Relaxed structures: Ca3Be on amorphous HfSiO4

The learned potential PET-MAD made the oxide and the electrode by melting and quenching. DFT then relaxed the atoms toward forces of 0.1 eV/Å.

A periodic stack of oxide and electrode (Be9Ca26Hf19O76Si19), relaxed in r2SCAN:
149
Lattice="10.5 0 0 0 10.5 0 0 0 25.538" pbc="T T T"
O 7.282 7.214 0.314
O 0.648 0.703 0.374
Si 9.754 1.573 0.429
O 6.632 2.57 0.533
O 1.786 8.922 0.784
O 5.869 9.474 0.808
Hf 10.309 8.257 1.24
Si 6.983 8.435 1.335
Hf 5.718 0.92 1.414
O 0.227 6.325 1.41
O 3.757 6.82 1.365
O 8.428 9.189 1.57
O 3.751 0.885 1.672
O 5.729 5.13 1.828
O 9.214 1.667 1.948
O 3.197 4.243 2.071
Hf 1.885 0.018 2.154
Si 4.173 5.536 2.196
Hf 6.949 3.737 2.291
O 8.738 4.639 2.273
Si 9.892 5.688 2.637
O 0.093 9.707 2.743
O 6.644 7.83 2.829
Hf 3.33 2.502 2.948
O 5.401 2.508 2.864
O 6.851 0.501 3.013
O 9.18 7.123 3.119
Hf 8.806 0.128 3.244
O 2.962 9.232 3.36
O 4.166 5.85 3.802
O 1.79 1.192 3.938
O 0.328 5.273 3.899
Si 7.844 7.659 3.909
O 6.941 3.962 4.508
O 8.262 9.046 4.608
Si 2.78 8.712 4.835
O 8.927 1.144 5.022
O 3.842 1.999 5.015
O 7.468 6.55 5.011
Ca 6.114 1.778 5.067
O 1.433 7.857 5.111
Si 2.55 1.107 5.391
Si 4.073 6.128 5.359
O 4.001 7.782 5.524
Si 6.882 5.165 5.585
Hf 0.87 6.046 5.61
O 2.888 10.045 5.848
O 2.738 5.498 6.047
Hf 10.161 2.233 6.09
O 5.366 5.501 6.119
O 10.307 4.226 6.443
O 1.526 1.655 6.525
Ca 8.369 9.897 6.79
O 7.774 4.842 6.939
O 9.965 6.588 7.056
Si 9.328 5.121 7.43
Ca 4.307 9.046 7.589
Be 6.023 0.769 8.291
Ca 1.377 0.706 8.721
Be 4.815 2.354 8.973
Ca 7.456 3.334 9.035
O 9.397 4.875 9.007
Ca 3.574 5.074 9.001
Ca 10.264 7.245 9.427
Be 4.305 0.539 9.781
Be 3.085 2.329 10.199
Ca 6.714 9.11 10.196
Be 6.064 1.378 10.654
Ca 0.226 3.775 10.676
Be 4.972 3.285 10.884
Ca 2.876 9.157 11.242
Be 4.197 1.483 11.762
Be 3.042 3.667 11.803
Be 2.034 1.684 11.978
Ca 9.652 0.045 12.095
Ca 5.378 6.045 12.102
Ca 7.283 2.954 12.919
Ca 1.812 6.222 13.22
Ca 5.702 10.131 13.533
Ca 0.326 2.912 14.4
Ca 3.957 3.132 14.495
Ca 8.623 7.229 14.473
Ca 1.947 9.967 14.819
Ca 5.093 6.889 15.774
Ca 8.388 0.283 16.423
O 7.496 6.894 16.495
Ca 7.962 4.425 16.666
Ca 1.857 5.373 16.907
Si 7.236 7.594 17.936
O 7.313 9.232 17.976
Ca 4.77 2.274 18.066
O 5.747 7.034 18.357
Ca 2.16 8.633 18.386
Ca 1.151 2.244 18.64
O 8.331 7.036 19.014
Hf 4.522 5.717 19.22
O 2.427 6.282 19.218
O 4.761 0.214 19.367
O 5.643 4.011 19.397
O 0.075 8.624 19.383
Hf 6.844 10.398 19.643
Si 9.598 7.437 19.903
O 10.437 6.099 20.124
O 2.262 9.979 20.193
O 1.442 4.022 20.316
O 6.74 1.778 20.387
Si 1.469 5.633 20.409
Si 3.585 0.406 20.495
O 3.009 1.928 20.45
O 0.298 1.462 20.671
Si 6.469 3.387 20.659
O 8.022 3.843 20.746
O 6.722 8.874 20.874
Hf 0.243 9.917 21.025
O 4.447 5.852 21.14
Hf 8.861 2.063 21.159
O 9.196 8.131 21.369
O 4.295 0.095 21.941
Hf 1.657 2.689 21.914
O 1.89 6.14 21.884
O 5.716 3.465 22.076
Si 7.675 8.35 22.054
O 1.103 8.797 22.461
O 10.142 3.17 22.628
O 7.348 6.901 22.645
O 7.775 1.6 22.938
O 2.882 3.724 22.945
O 10.04 0.217 22.955
Hf 3.845 5.407 22.981
O 2.239 1.069 23.181
O 7.744 9.415 23.285
Si 3.793 0.526 23.427
Hf 0.903 7.015 23.526
Si 8.545 0.286 23.582
Hf 6.279 2.888 23.947
Si 9.564 4.005 23.965
O 7.916 4.271 24.029
O 10.213 5.454 24.017
O 4.932 7.107 24.01
O 4.896 1.417 24.207
O 5.322 4.622 24.309
Hf 6.689 6.166 24.318
Hf 1.26 9.813 24.299
O 2.54 6.207 24.369
O 3.414 9.764 24.381
O 10.25 8.367 24.785
O 8.649 0.644 25.151
O 9.894 3.009 25.228
Hf 3.405 7.825 25.222

A periodic stack of oxide and electrode (Be9Ca26Hf19O76Si19), relaxed in r2SCAN:
149
Lattice="10.5 0 0 0 10.5 0 0 0 25.6721" pbc="T T T"
O 9.115 0.684 0.114
Hf 10.062 4.232 0.058
O 10.382 8.55 0.11
O 5.224 0.532 0.19
Si 3.081 4.235 0.439
O 3.76 2.688 0.463
Hf 5.894 9.148 0.803
O 7.608 8.318 1.09
Hf 1.554 9.077 1.067
Hf 9.197 7.116 1.258
Si 9.743 1.157 1.537
O 9.927 2.754 1.508
O 0.662 0.405 1.819
Hf 5.173 1.851 1.766
O 10.019 5.243 1.855
O 6.161 3.533 2
O 3.208 4.865 1.957
O 7.554 5.967 2.286
O 6.386 0.158 2.371
O 4.961 8.305 2.37
O 10.299 8.217 2.629
O 8.772 0.853 2.769
Si 7.066 4.537 2.883
O 2.59 9.316 2.949
O 1.719 3.016 3.016
O 3.964 1.513 3.228
Si 2.538 4.394 3.339
Si 7.533 0.191 3.543
Hf 10.251 3.868 3.477
Hf 1.746 1.023 3.595
O 8.207 3.644 3.572
Si 3.964 8.744 3.603
Ca 6.605 7.406 3.75
O 1.342 5.278 3.992
O 8.191 9.206 3.991
Si 9.872 8.815 4.099
O 6.131 5.122 4.158
O 3.659 4.131 4.443
O 3.928 7.335 4.473
O 4.779 9.717 4.591
O 0.312 10.032 4.572
O 6.918 0.978 4.801
O 9.845 7.549 5.121
Si 5.041 4.434 5.189
Hf 4.652 1.101 5.339
O 2.597 1.058 5.374
O 9.819 4.446 5.382
O 5.587 3.034 5.729
Ca 8.006 2.865 5.76
Hf 0.339 6.047 5.885
Si 3.792 6.918 6.072
O 4.755 5.597 6.276
O 2.238 6.572 6.387
Ca 0.726 0.645 6.581
O 4.267 8.01 7.121
O 4.545 0.662 7.254
Ca 5.643 9.407 8.157
Ca 2.389 7.964 8.466
Si 3.341 0.829 8.633
Ca 1.886 3.686 9.28
Ca 9.448 6.947 9.451
Ca 8.474 2.998 10.134
Ca 0.61 0.223 10.187
Ca 5.354 5.717 10.167
Be 3.659 9.921 10.341
Be 2.595 6.221 10.989
Be 1.404 7.961 11.059
Be 3.676 8.018 11.337
Ca 4.788 1.883 11.431
Ca 6.588 8.951 11.684
Be 3.265 4.381 11.809
Be 2.452 9.614 12.041
Ca 0.52 5.178 12.583
Be 3.908 6.204 12.796
Be 2.27 7.561 12.89
Ca 10.134 8.74 13.173
Ca 1.919 1.923 13.483
Be 4.167 4.111 13.675
Ca 6.81 5.454 13.76
Ca 8.491 1.75 14.112
Ca 4.107 9.247 14.229
Ca 3.361 6.015 15.845
Ca 7.402 8.97 15.783
Ca 5.026 2.1 15.887
Ca 10.015 5.893 16.153
Ca 1.016 9.911 16.333
Ca 4.201 9.028 18.182
O 0.64 8.73 18.304
O 10.327 5.902 18.469
O 0.68 0.734 18.573
Hf 1.599 6.986 18.792
O 0.009 3.333 18.941
Ca 7.092 0.486 19.162
O 8.108 4.663 19.206
Ca 7.235 6.929 19.187
O 5.329 2.18 19.271
Si 0.17 9.865 19.346
O 2.539 2.453 19.369
Si 9.724 4.695 19.393
Si 0.938 2.117 19.466
O 9.083 9.847 19.679
O 2.988 8.22 20.008
Si 3.923 1.95 20.101
Hf 6.523 3.729 20.147
O 5.654 5.502 20.147
O 3.698 0.395 20.48
O 1.951 5.888 20.566
Hf 3.982 6.474 20.694
O 0.764 9.541 20.846
O 0.391 1.604 20.895
O 10.014 5.067 20.949
O 4.305 3.025 21.32
O 7.52 7.959 21.255
O 7.23 0.34 21.482
Hf 2.649 9.484 21.613
Si 0.984 5.12 21.665
Hf 8.956 9.492 21.721
O 1.551 3.636 21.767
O 7.404 3.666 21.847
O 4.92 7.819 22.178
O 3.799 5.318 22.522
Si 6.531 7.807 22.55
Hf 0.992 1.986 22.737
Si 3.958 3.708 22.801
O 9.832 8.152 22.786
O 2.365 8.003 22.947
Si 6.568 0.284 22.962
O 2.213 0.42 23.02
O 9.727 0.403 23.069
O 0.88 5.705 23.145
O 4.99 0.463 23.15
O 6.758 6.429 23.375
O 7.008 9.206 23.379
O 2.88 2.751 23.599
Hf 6.983 4.452 23.595
O 5.29 3.468 23.701
O 7.441 1.305 23.925
Hf 0.506 7.423 24.119
O 10.112 2.53 24.198
Hf 3.727 6.973 24.189
Si 9.036 1.254 24.274
Hf 3.673 1.063 24.585
O 8.146 3.984 25.034
O 4.988 8.145 25.064
O 3.907 5.262 25.189
O 9.71 6.202 25.183
O 2.22 7.527 25.491
O 1.548 4.12 25.659
O 2.568 10.342 25.658

A periodic stack of oxide and electrode (Be9Ca26Hf19O76Si19), relaxed in r2SCAN:
149
Lattice="10.5 0 0 0 10.5 0 0 0 25.549" pbc="T T T"
O 5.819 2.427 0.159
Hf 7.819 2.135 0.345
O 5.475 9.688 0.296
O 3.255 5.586 0.469
Hf 0.848 2.311 0.627
Hf 10.02 6.779 0.64
O 1.108 7.992 0.921
Si 2.01 9.291 1.078
O 7.881 10.425 1.087
O 5.326 7.337 1.53
O 8.62 7.787 1.545
O 9.586 2.136 1.551
Si 4.988 8.914 1.641
O 3.397 9.017 1.92
O 1.153 10.446 1.936
O 0.056 5.559 2.142
Hf 4.149 5.921 2.099
O 2.057 2.701 2.168
O 7.401 3.183 2.166
O 4.59 3.798 2.317
Hf 8.039 9.078 2.849
Si 3.426 2.659 2.931
O 5.929 9.455 2.858
O 4.219 1.276 3.036
Si 6.128 3.74 2.959
O 6.257 5.35 3.306
Si 0.605 10.406 3.506
O 2.995 6.439 3.6
Hf 8.785 2.209 3.71
Si 10.363 5.397 3.702
O 9.898 9.318 3.697
O 7.664 0.573 3.773
O 0.005 1.31 3.993
O 8.788 5.141 4.022
O 6.086 2.792 4.248
Hf 5.62 0.582 4.27
O 0.589 4.072 4.341
O 7.701 7.512 4.3
O 3.181 3.308 4.397
Si 7.4 5.924 4.443
O 1.86 10.041 4.455
O 0.508 6.669 4.569
Si 2.136 6.631 4.954
O 4.463 9.588 5.087
Si 1.919 3.815 5.275
O 8.443 2.706 5.576
Si 2.923 9.519 5.557
O 6.892 5.266 5.836
O 2.47 7.952 5.806
O 2.324 5.296 5.877
Ca 9.577 8.28 5.88
O 5.548 1.235 6.217
O 1.691 2.733 6.433
Hf 6.464 3.158 6.358
O 2.863 10.366 6.944
O 4.629 3.541 7.126
Ca 9.979 2.438 7.336
Hf 3.449 1.908 7.353
Ca 5.66 9.675 7.376
Ca 7.451 5.945 8.06
Ca 3.676 4.929 8.732
Ca 2.249 9.745 9.199
Ca 6.9 2.125 9.579
Be 2.274 2.491 9.648
Ca 8.487 9.222 9.849
Be 4.071 1.388 9.853
Be 5.441 10.326 10.144
Ca 0.161 5.639 10.438
Ca 5.14 7.624 10.897
Be 4.07 3.179 11.11
Ca 10.237 1.826 11.395
Be 2.72 1.448 11.464
Be 2.017 3.472 11.502
Be 5.179 1.546 11.707
Be 4.015 10.343 11.689
Ca 6.719 4.42 11.969
Be 6.166 10.136 12.065
Ca 1.486 9.173 12.759
Ca 3.039 5.551 13.136
Ca 8.343 7.976 13.4
Ca 3.406 1.962 14.07
Ca 7.326 1.304 14.205
Ca 10.127 4.433 14.251
Ca 4.932 8.746 14.491
Ca 6.174 5.117 15.447
Ca 1.717 8.251 16.791
Ca 2.687 4.44 17.001
Ca 4.79 0.593 17.507
Ca 8.779 7.409 17.596
O 1.745 6.295 17.821
Ca 7.364 3.177 18.347
O 0.072 8.705 18.256
Ca 5.373 6.289 18.991
Si 1.043 5.737 19.171
O 9.901 6.081 19.182
O 8.551 9.75 19.484
O 5.851 9.755 19.474
O 7.334 7.427 19.565
Si 10.181 9.414 19.643
O 3.199 10.459 19.665
O 0.574 0.279 19.825
O 8.967 3.3 19.979
O 6.646 4.735 20.069
Si 7.265 8.964 20.086
O 2.159 2.417 20.237
O 4.178 7.914 20.289
Si 4.409 9.509 20.265
Si 1.961 0.847 20.421
Hf 8.578 5.355 20.527
O 1.754 6.474 20.583
O 3.887 4.853 20.96
O 10.304 8.531 21
Hf 1.936 4.257 21.142
Si 8.773 2.559 21.419
O 7.953 1.196 21.481
O 5.569 2.186 21.535
O 7.037 9.085 21.707
O 4.565 10.111 21.742
Hf 5.646 4.102 21.798
O 10.429 5.092 21.81
Hf 3.688 6.879 22.024
O 1.886 0.601 22.116
O 10.213 2.207 22.067
O 8.492 6.612 22.127
O 7.938 3.831 22.172
Hf 0.492 7.114 22.203
O 5.573 6.131 22.347
Hf 6.306 0.594 22.404
O 2.208 8.305 22.561
O 1.907 3.111 22.909
O 2.329 5.678 22.95
Si 0.985 1.772 22.955
Hf 6.92 7.341 23.192
O 4.63 8.137 23.467
Hf 3.376 9.691 23.482
O 4.611 3.71 23.703
Hf 9.071 5.041 23.727
O 4.615 0.953 23.813
O 10.389 6.731 24.131
O 7.238 0.645 24.305
O 0.626 1.299 24.432
Hf 2.614 4.421 24.528
O 7.511 8.571 24.607
Si 4.589 2.35 24.678
O 8.633 3.318 24.683
O 2.484 9.883 25.214
O 3.112 2.556 25.344
O 0.834 4.078 25.323
Si 7.037 9.885 25.352

A periodic stack of oxide and electrode (Be9Ca26Hf19O76Si19), relaxed in r2SCAN:
149
Lattice="10.5 0 0 0 10.5 0 0 0 25.565" pbc="T T T"
O 8.538 2.097 0.196
Hf 4.11 2.207 0.203
Si 10.14 2.182 0.35
O 3.149 0.133 0.428
O 9.146 6.749 0.395
O 0.205 0.686 0.637
O 5.946 2.339 0.857
O 6.683 7.646 0.947
O 1.367 5.28 1.039
O 7.66 4.371 1.08
Si 7.452 2.793 1.191
Hf 0.375 6.989 1.293
O 9.351 9.111 1.443
O 10.445 2.991 1.741
O 3.047 2.468 1.798
O 3.788 6.105 1.82
O 1.354 9.185 1.766
Si 10.489 10.153 1.847
Si 2.861 9.909 1.877
Hf 7.834 6.124 1.97
O 4.017 8.835 2.091
Hf 1.792 3.744 2.435
O 7.879 2.108 2.71
O 9.621 6.465 2.828
O 6.381 10.356 2.934
O 2.766 0.321 3.209
O 1.649 6.893 3.238
O 10.324 0.343 3.304
Si 3.194 6.265 3.319
Hf 5.315 8.76 3.542
O 7.332 4.949 3.562
O 7.024 7.568 3.608
Si 6.88 1.174 3.694
Hf 9.898 2.604 3.875
O 2.972 4.726 3.857
O 0.219 4.478 4.199
O 5.751 2.111 4.283
O 4.087 7.193 4.298
O 9.402 8.416 4.594
Hf 0.172 6.593 4.69
Si 3.192 0.392 4.792
O 7.863 0.669 4.945
Si 7.97 7.743 4.907
O 4.49 9.911 4.964
Si 7.626 4.779 5.119
Hf 0.091 10.009 5.256
O 3.253 1.909 5.38
O 8.597 3.515 5.403
O 0.291 1.87 5.489
Hf 1.752 3.668 5.482
O 8.432 6.265 5.498
O 2.059 10.146 5.685
Hf 4.98 3.106 5.843
O 7.173 8.762 5.906
O 6.269 4.685 6.025
O 1.454 5.819 6.025
Ca 2.718 7.953 6.153
Si 7.745 10.279 6.342
O 3.48 4.047 6.731
O 9.314 10.258 6.796
Ca 9.575 2.481 7.29
O 6.805 0.242 7.519
Ca 5.06 5.32 8.109
Ca 2.832 2.005 8.197
Ca 1.243 5.416 8.265
Ca 5.502 9.051 8.323
Ca 6.526 1.755 9.154
Ca 10.036 9.258 9.871
Ca 8.2 5.643 10.804
Ca 0.258 2.608 11.192
Ca 4.269 3.486 11.401
Ca 3.003 10.306 11.489
Ca 2.152 6.609 11.734
Ca 6.476 8.873 11.807
Be 9.845 7.723 12.485
Be 9.276 9.738 12.84
Ca 7.446 1.811 12.987
Be 1.114 8.813 13.426
Be 8.065 7.867 13.768
Be 3.893 8.239 13.754
Ca 9.522 5.22 14.29
Ca 5.72 5.822 14.294
Be 9.859 8.46 14.548
Be 7.998 9.863 14.54
Be 6.084 8.642 14.605
Ca 2.55 3.647 14.709
Ca 0.05 0.748 15.046
Ca 4.063 0.144 15.153
Ca 1.808 7.352 15.853
Be 4.674 7.968 16.164
Ca 7.163 1.837 16.706
Ca 7.885 8.046 16.851
Ca 4.198 5.094 17.836
Ca 0.362 4.105 17.916
O 9.711 8.118 18.521
Si 0.756 7.322 18.797
Ca 3.286 9.134 18.804
O 6.262 1.373 19.035
O 7.785 9.703 18.991
O 4.322 3.277 19.28
Si 9.29 9.314 19.536
O 10.264 0.085 19.639
O 0.179 5.925 19.62
Si 6.659 0.002 19.859
O 1.313 3.407 19.855
Si 5.626 2.614 19.979
O 1.441 8.342 19.99
O 5.335 9.513 19.981
O 6.835 3.627 20.314
O 2.459 0.525 20.514
Hf 2.866 2.463 20.674
O 2.809 5.17 21.095
O 4.232 7.43 21.143
O 9.444 8.75 21.071
Hf 0.762 4.896 21.206
Hf 0.891 10.007 21.197
O 7.19 0.352 21.322
O 4.937 1.983 21.321
Si 5.397 8.551 21.345
O 6.849 7.933 21.418
Si 3.89 6.014 21.915
Hf 6.992 4.322 22.148
O 8.453 5.612 22.147
O 10.148 3.527 22.191
O 5.243 5.235 22.239
Hf 8.534 7.535 22.437
O 2.081 2.848 22.474
O 0.596 6.599 22.53
O 0.345 0.88 22.566
O 4.98 9.556 22.562
Si 0.56 2.43 22.964
O 2.037 8.93 23.018
Hf 6.333 0.908 23.066
O 6.987 2.739 23.273
O 3.101 6.47 23.324
Si 1.657 7.372 23.444
O 9.505 8.553 23.867
O 4.485 1.058 24.051
O 7.069 7.515 24.054
Hf 3.65 9.73 24.115
O 7.227 10.306 24.445
O 0.401 2.674 24.586
O 3.4 3.854 25.025
O 4.593 8.283 24.957
O 5.24 5.808 25.124
O 1.631 7.3 25.075
Si 5.864 7.259 25.133
Hf 8.25 8.808 25.296
Hf 3.246 5.719 25.494

A periodic stack of oxide and electrode (Be9Ca26Hf19O76Si19), relaxed in r2SCAN:
149
Lattice="10.5 0 0 0 10.5 0 0 0 26.1359" pbc="T T T"
O 10.039 7.536 0.032
Hf 8.271 6.437 0.206
O 9.678 1.901 0.346
O 4.426 8.533 0.45
O 1.29 10.052 0.356
Si 5.688 3.909 1.162
O 6.815 5.076 1.212
O 4.228 4.705 1.291
O 9.184 10.146 1.5
Hf 0.753 6.714 1.668
O 2.918 6.689 1.897
Si 1.6 9.972 1.934
O 9.543 5.631 1.997
O 7.7 7.469 2.029
Si 4.571 9.196 1.982
O 5.963 9.965 2.079
O 1.664 4.532 2.275
O 3.187 9.983 2.264
O 5.803 2.897 2.42
Si 3.121 5.158 2.425
Hf 9.655 1.737 2.471
O 0.864 8.611 2.482
Hf 7.815 9.421 2.648
O 0.991 0.759 2.765
O 8.218 3.526 3.054
O 4.663 8.064 3.142
O 7.764 1.091 3.241
Hf 7.787 5.656 3.23
Si 6.99 2.51 3.485
Hf 0.015 4.364 3.616
O 0.769 6.468 3.738
O 3.731 5.051 3.941
O 10.391 2.4 4.316
O 8.802 8.784 4.304
O 6.496 6.359 4.627
O 9.046 5.3 4.708
Hf 0.197 8.128 4.679
Hf 1.482 1.257 4.848
Hf 4.725 7.133 4.798
O 1.624 9.71 4.884
O 3.309 1.835 4.998
O 6.397 2.663 4.968
O 1.4 4.345 5.296
Si 2.877 4.959 5.452
O 3.086 6.524 5.821
Hf 4.848 2.326 6.128
O 5.401 8.518 6.055
O 9.906 7.219 6.325
Ca 7.746 7.765 6.274
O 3.797 4.086 6.463
Si 1.481 9.554 6.638
O 1.122 0.704 6.781
O 5.232 0.509 6.926
Ca 10.117 5.101 6.883
O 3.078 9.36 7.112
Si 4.693 9.508 7.144
Be 0.138 8.11 7.401
O 5.051 9.052 8.662
Ca 10.401 0.866 8.797
Ca 3.401 3.975 8.798
Ca 6.057 0.874 9.237
Ca 2.751 8.104 9.301
Be 6.194 8.205 9.284
Ca 6.883 4.884 9.659
Ca 9.1 8.007 9.936
Ca 0.032 4.233 10.831
Be 7.951 0.172 11.35
Ca 2.826 1.243 11.468
Be 7.709 2.252 11.592
Be 5.603 2.889 11.576
Be 9.689 1.394 11.78
Be 6.018 0.942 12.128
Ca 3.785 5.509 12.334
Ca 6.245 8.371 12.381
Ca 0.455 9.131 12.977
Ca 7.499 4.62 13.525
Ca 0.676 2.621 14.202
Ca 4.479 2.431 14.329
Ca 7.881 0.809 14.351
Be 5.22 6.597 14.934
Ca 4.013 9.279 15.219
Ca 2.349 5.958 15.739
Ca 7.874 7.574 16.081
Ca 0.326 10.101 16.609
Ca 5.525 4.436 17.036
Ca 9.134 3.111 17.392
Be 5.189 7.222 17.441
Ca 2.456 2.465 17.799
O 8.827 7.604 18.244
Ca 6.035 10.177 18.371
Ca 2.599 8.072 18.799
O 0.471 9.31 18.835
O 8.84 4.695 19.078
Hf 7.371 6.166 19.087
O 5.913 4.831 19.341
Si 9.77 8.312 19.329
O 1.839 1.483 19.826
Hf 0.001 0.716 19.941
O 3.355 3.514 20.029
O 9.608 2.453 20.186
Hf 4.171 5.373 20.152
O 8.905 9.432 20.245
O 10.382 7.234 20.346
O 2.334 6.41 20.446
Si 9.387 4.036 20.469
O 7.384 7.35 20.643
Si 2.914 2.177 20.841
O 6.376 9.839 20.755
O 0.289 4.721 20.924
O 4.15 1.137 21.004
Si 0.882 6.225 21.138
Si 7.606 8.846 21.124
O 8.247 4.294 21.596
O 0.516 0.049 21.753
O 6.837 2.055 21.803
O 4.954 6.204 21.812
Hf 5.609 0.637 22.158
O 2.258 2.435 22.3
Si 7.351 3.377 22.6
O 0.831 6.626 22.706
O 7.922 8.931 22.698
O 3.368 4.629 22.93
O 6.065 4.207 23.131
Si 4.86 5.302 23.142
Si 0.932 0.061 23.297
Si 2.385 3.488 23.538
O 2.534 10.443 23.559
O 8.292 2.859 23.791
O 5.663 9.409 23.814
O 4.968 1.395 23.886
O 0.927 3.954 23.984
O 0.249 9.25 24.094
O 0.188 1.207 24.208
Si 7.234 8.934 24.184
Hf 0.866 7.357 24.504
O 4.811 5.952 24.63
O 2.789 8.02 24.685
Hf 3.893 9.804 24.833
O 3.126 2.95 24.885
Hf 9.839 3.198 24.907
O 7.329 7.514 24.949
O 8.037 10.038 25.029
Si 4.45 2.097 25.25
O 9.139 4.97 25.417
Hf 9.871 10.442 25.744
O 5.57 3.05 25.941
O 1.695 6.125 25.931
Hf 3.631 6.7 26.003
O 4.049 0.796 26.121

A periodic stack of oxide and electrode (Be9Ca26Hf19O76Si19), relaxed in r2SCAN:
149
Lattice="10.5 0 0 0 10.5 0 0 0 24.2082" pbc="T T T"
Si 3.602 4.104 0.131
O 5.177 3.68 0.186
O 3.193 8.372 0.245
Si 2.814 9.94 0.216
O 7.122 5.355 0.27
Si 6.298 6.757 0.316
Si 6.788 3.777 0.405
O 0.137 6.557 0.723
O 7.227 7.96 0.744
Si 10.239 10.49 0.761
O 6.603 0.264 0.939
Si 3.484 6.946 1.002
O 1.39 10.239 1.01
O 3.815 0.311 1.186
O 5.05 6.765 1.389
O 9.459 9.352 1.536
O 3.039 3.635 1.584
O 10.205 1.356 1.665
O 7.537 3.244 1.717
O 0.203 3.988 1.73
Si 5.289 0.414 1.936
O 2.535 6.823 2.299
Hf 7.637 9.177 2.251
Hf 9.259 3.035 2.639
Hf 0.432 5.746 2.553
Hf 1.506 1.042 2.849
O 5.35 1.724 2.816
O 5.504 9.556 2.845
Si 3.094 3.838 3.183
O 7.95 0.285 3.53
O 1.921 4.804 3.721
O 9.342 4.912 3.667
O 7.709 7.844 3.685
O 2.816 2.322 3.769
O 4.483 4.207 3.916
O 1.488 10.035 3.888
O 0.183 1.985 4.083
Hf 2.976 6.783 4.39
O 0.712 6.985 4.374
O 8.245 2.717 4.473
O 4.982 7 4.641
Hf 4.832 2.164 4.735
Si 7.851 1.166 4.844
Hf 5.048 9.061 4.824
O 3.964 0.339 5.026
Si 7.734 7.726 5.28
O 6.446 1.192 5.631
Hf 8.666 4.442 5.607
Si 10.476 1.676 5.689
O 7.43 6.179 5.739
Hf 2.379 9.616 5.715
Si 0.084 7.226 5.846
O 9.22 8.17 5.815
O 9.079 0.784 5.884
Hf 5.418 5.27 5.889
O 6.727 8.759 5.999
O 3.172 5.764 6.103
O 1.091 0.753 6.378
O 10.303 3.117 6.426
O 4.528 3.301 6.395
O 10.045 5.859 6.527
Ca 2.302 3.839 6.732
O 3.976 8.893 6.729
O 1.05 8.203 6.754
Ca 9.73 9.799 7.56
Ca 6.37 2.617 7.764
Ca 2.943 7.162 7.943
Ca 5.798 8.999 8.147
Ca 8.561 6.29 8.378
Ca 10.072 2.971 8.931
Be 8.084 8.937 10.025
Be 8.845 0.457 10.157
Ca 3.641 2.004 10.245
Ca 5.462 5.759 10.164
Be 6.596 0.203 10.369
Ca 0.947 9.248 10.628
Be 4.576 9.858 10.612
Be 3.732 8.011 11.004
Be 6.164 8.573 11.045
Ca 1.984 5.432 11.208
Ca 7.43 2.89 11.719
Ca 8.861 6.675 11.896
Be 5.33 0.459 12.194
Be 3.256 10.374 12.234
Ca 0.579 1.652 12.547
Be 4.782 8.922 12.597
Ca 7.937 10.027 12.892
Ca 4.153 2.931 13.751
Ca 5.634 6.448 13.912
Ca 1.933 8.439 14.017
Ca 0.389 4.888 14.601
Ca 4.942 10.101 15.238
Ca 8.801 7.897 15.666
Ca 7.976 2.321 15.817
Ca 1.28 1.919 16.231
Si 6.773 5.403 16.51
O 8.079 4.326 17.08
Ca 3.565 5.465 17.085
O 9.811 1.999 17.603
O 9.012 8.153 17.796
O 5.942 5.516 18.052
O 2.277 1.569 18.19
Hf 9.685 4.202 18.16
Ca 1.679 9.827 18.29
Ca 6.91 8.84 18.585
O 3.79 3.832 18.746
O 7.929 0.649 18.904
Si 9.407 1.392 19.057
Si 9.713 7.509 19.081
O 9.605 5.892 19.167
O 6.148 2.579 19.297
Si 2.765 2.655 19.263
O 0.774 7.897 19.328
Hf 5.551 4.465 19.636
O 10.36 0.361 19.842
O 9.232 2.858 19.838
Si 6.714 1.22 19.868
O 1.517 3.551 19.881
O 5.663 10.49 19.99
O 8.834 8.287 20.257
O 2.184 9.815 20.542
O 3.442 1.863 20.553
O 6.495 7.595 20.747
O 4.521 5.797 20.845
Hf 2.082 7.682 20.872
O 7.101 4.564 20.988
Hf 3.993 0.076 21.231
O 7.492 1.518 21.303
Si 5.141 7.101 21.546
Si 7.884 8.041 21.547
O 4.016 8.296 21.455
Hf 8.424 3.438 21.68
Hf 0.616 0.066 21.754
Hf 1.349 3.77 21.839
O 1.525 5.959 21.788
O 0.473 2.008 22.014
O 0.641 8.367 22.193
O 7.566 9.41 22.312
O 9.991 4.54 22.415
O 8.55 6.956 22.504
O 5.205 0.53 22.741
O 2.54 10.495 22.935
Hf 10.411 6.567 23.015
Hf 7.048 0.594 23.138
O 2.822 3.425 23.121
O 5.603 6.958 23.074
O 9.816 0.126 23.437
O 7.466 2.81 23.438
O 3.231 5.696 24.198
